Relaxed structures: R-3m Sb(01-15) on I41/amd Mo2N(101)

3 cells of Sb(01-15) on 5 of Mo2N(101), with [2-1-10] along [010]; the film is strained by +2.5% and −1.7% in the plane and −1.1% along its normal. The learned potential PET-MAD placed the film on the substrate, for up to three pairs of terminations. DFT then relaxed up to 6 Å on each side of the interface, with the rest of the substrate held and the rest of the film rigid, and the same atoms of each slab alone.

The interface (Mo80N40Sb36), relaxed in r2SCAN+rVV10:
156
Lattice="4.2552 0 0 -2.1276 22.4621 0 0 0 38.4" pbc="T T F"
N 2.12 1.973 6.561
N -0.008 6.466 6.561
N 2.12 10.958 6.561
N -0.008 15.45 6.561
N 2.12 19.943 6.561
Mo -0.005 1.972 6.787
Mo 2.123 6.464 6.787
Mo -0.005 10.957 6.787
Mo 2.123 15.449 6.787
Mo -0.005 19.941 6.787
N -0.007 0.134 7.437
N 2.121 4.626 7.437
N -0.007 9.119 7.437
N 2.121 13.611 7.437
N -0.007 18.104 7.437
Mo 2.124 0.214 7.604
Mo -0.004 4.707 7.604
Mo 2.124 9.199 7.604
Mo -0.004 13.692 7.604
Mo 2.124 18.184 7.604
Mo 2.13 2.884 8.437
Mo 0.003 7.376 8.437
Mo 2.13 11.869 8.437
Mo 0.003 16.361 8.437
Mo 2.13 20.854 8.437
Mo -0.001 1.282 9.312
Mo 2.127 5.774 9.312
Mo -0.001 10.267 9.312
Mo 2.126 14.759 9.312
Mo -0.001 19.251 9.312
Mo -0.001 4.1 10.241
Mo 2.127 8.593 10.241
Mo 0 13.085 10.241
Mo 2.127 17.578 10.241
Mo -0.001 22.07 10.241
N 2.122 3.945 10.335
N -0.006 8.438 10.335
N 2.121 12.93 10.335
N -0.006 17.423 10.335
N 2.121 21.915 10.335
N -0.004 2.214 11.216
N 2.124 6.706 11.216
N -0.004 11.199 11.216
N 2.124 15.691 11.216
N -0.004 20.183 11.216
Mo 2.128 2.106 11.298
Mo 0 6.599 11.298
Mo 2.128 11.091 11.298
Mo 0 15.583 11.298
Mo 2.128 20.076 11.298
Mo 0 0.364 12.235
Mo 2.128 4.856 12.235
Mo 0 9.349 12.235
Mo 2.128 13.841 12.235
Mo 0 18.334 12.235
Mo 0 3.31 13.067
Mo 2.128 7.802 13.067
Mo 0 12.295 13.067
Mo 2.128 16.787 13.067
Mo 0 21.279 13.067
Mo 2.128 1.567 14.004
Mo 0 6.06 14.004
Mo 2.128 10.552 14.004
Mo 0 15.045 14.004
Mo 2.128 19.537 14.004
N 0 1.47 14.057
N 2.128 5.962 14.057
N 0 10.454 14.057
N 2.128 14.947 14.057
N 0 19.439 14.057
Mo 2.128 4.122 15.046
N 0 4.22 14.993
Mo 0 8.614 15.046
N 2.128 8.712 14.993
Mo 2.128 13.106 15.046
N 0 13.204 14.993
Mo 0 17.599 15.046
N 2.128 17.697 14.993
Mo 2.128 22.091 15.046
N 0 22.189 14.993
Mo -0.001 2.379 15.979
Mo 2.128 6.86 15.95
Mo -0.001 11.356 15.965
Mo 2.129 15.862 15.98
Mo 0 20.344 15.964
Mo 2.127 9.842 16.748
Mo 2.131 0.856 16.799
Mo 0.001 5.293 16.771
Mo 0.004 14.328 16.779
Mo 2.126 18.785 16.784
Mo 2.127 3.602 17.73
Mo 0 8.007 17.717
Mo 0.002 17.049 17.711
N 2.128 8.067 17.788
N -0.001 12.53 17.78
N 2.132 16.992 17.837
N -0.008 21.523 17.792
N 0.001 3.523 17.856
Mo 2.127 12.457 17.866
Mo 2.122 21.462 17.866
Mo 2.13 6.153 18.622
Mo -0.002 1.627 18.744
N 0.003 6.155 18.698
N 2.127 10.53 18.72
Mo 2.128 15.087 18.726
N 0.003 15.235 18.742
N 2.134 19.567 18.739
N 2.13 1.835 18.814
Mo -0.001 10.713 18.759
Mo 0.006 19.71 18.755
Mo -0.013 22.391 19.649
Mo 2.128 8.71 19.74
Mo -0.006 13.353 19.657
Mo 0.001 4.349 19.773
Mo 2.136 17.744 19.791
Mo 0.001 7.133 20.483
Mo 2.128 11.429 20.53
Mo 0.008 16.27 20.494
Mo 2.138 2.906 20.579
Mo 2.131 20.45 20.559
Sb -0.02 0.575 21.394
Sb 2.119 14.017 21.358
Sb 2.13 5.632 21.46
Sb 0.001 9.741 21.475
Sb 0.004 18.965 21.535
Sb 2.149 16.535 22.513
Sb 0.015 3.25 22.581
Sb 2.132 11.5 23.347
Sb 0.006 6.316 23.43
Sb 2.138 20.634 23.726
Sb 2.13 8.816 24.409
Sb 0.011 22.371 24.542
Sb 0.005 12.624 24.94
Sb 0.007 17.021 25.52
Sb 0.007 2.293 25.621
Sb 0.003 9.92 26.091
Sb 2.135 4.117 26.193
Sb 2.135 18.801 26.19
Sb 0.008 6.401 27.597
Sb 2.136 13.888 27.597
Sb 0.008 21.376 27.597
Sb 0.007 0.734 28.361
Sb 2.135 8.221 28.361
Sb 0.007 15.708 28.361
Sb 2.135 3.191 29.381
Sb 0.007 10.679 29.381
Sb 2.135 18.166 29.381
Sb 0.007 4.991 30.128
Sb 2.134 12.478 30.128
Sb 0.007 19.966 30.128
Sb 0.006 0.076 31.217
Sb 2.133 7.563 31.217
Sb 0.006 15.05 31.217
Sb 2.132 1.881 31.934
Sb 0.005 9.368 31.934
Sb 2.132 16.856 31.934

The strained slab of R-3m Sb(01-15) alone (Sb36), relaxed in r2SCAN+rVV10:
36
Lattice="4.2552 0 0 -2.1276 22.4621 0 0 0 24" pbc="T T F"
Sb 2.14 1.139 6.931
Sb 0.012 8.624 6.928
Sb 2.138 16.111 6.93
Sb 0.013 2.941 7.618
Sb 2.141 10.425 7.619
Sb 0.011 17.913 7.619
Sb 2.14 5.572 8.729
Sb 0.013 13.057 8.729
Sb 2.14 20.545 8.73
Sb 0.014 7.334 9.521
Sb 2.142 14.819 9.522
Sb 0.013 22.307 9.522
Sb 0.013 2.296 10.489
Sb 2.141 9.783 10.49
Sb 0.013 17.27 10.49
Sb 2.142 4.122 11.221
Sb 0.015 11.609 11.223
Sb 2.142 19.096 11.223
Sb 0.017 6.368 12.715
Sb 2.145 13.855 12.715
Sb 0.017 21.343 12.715
Sb 0.016 0.701 13.479
Sb 2.144 8.188 13.479
Sb 0.016 15.676 13.479
Sb 2.144 3.159 14.499
Sb 0.016 10.646 14.499
Sb 2.144 18.133 14.499
Sb 0.016 4.958 15.246
Sb 2.143 12.446 15.246
Sb 0.016 19.933 15.246
Sb 0.015 0.043 16.335
Sb 2.142 7.53 16.335
Sb 0.015 15.018 16.335
Sb 2.141 1.848 17.052
Sb 0.014 9.335 17.052
Sb 2.142 16.823 17.052
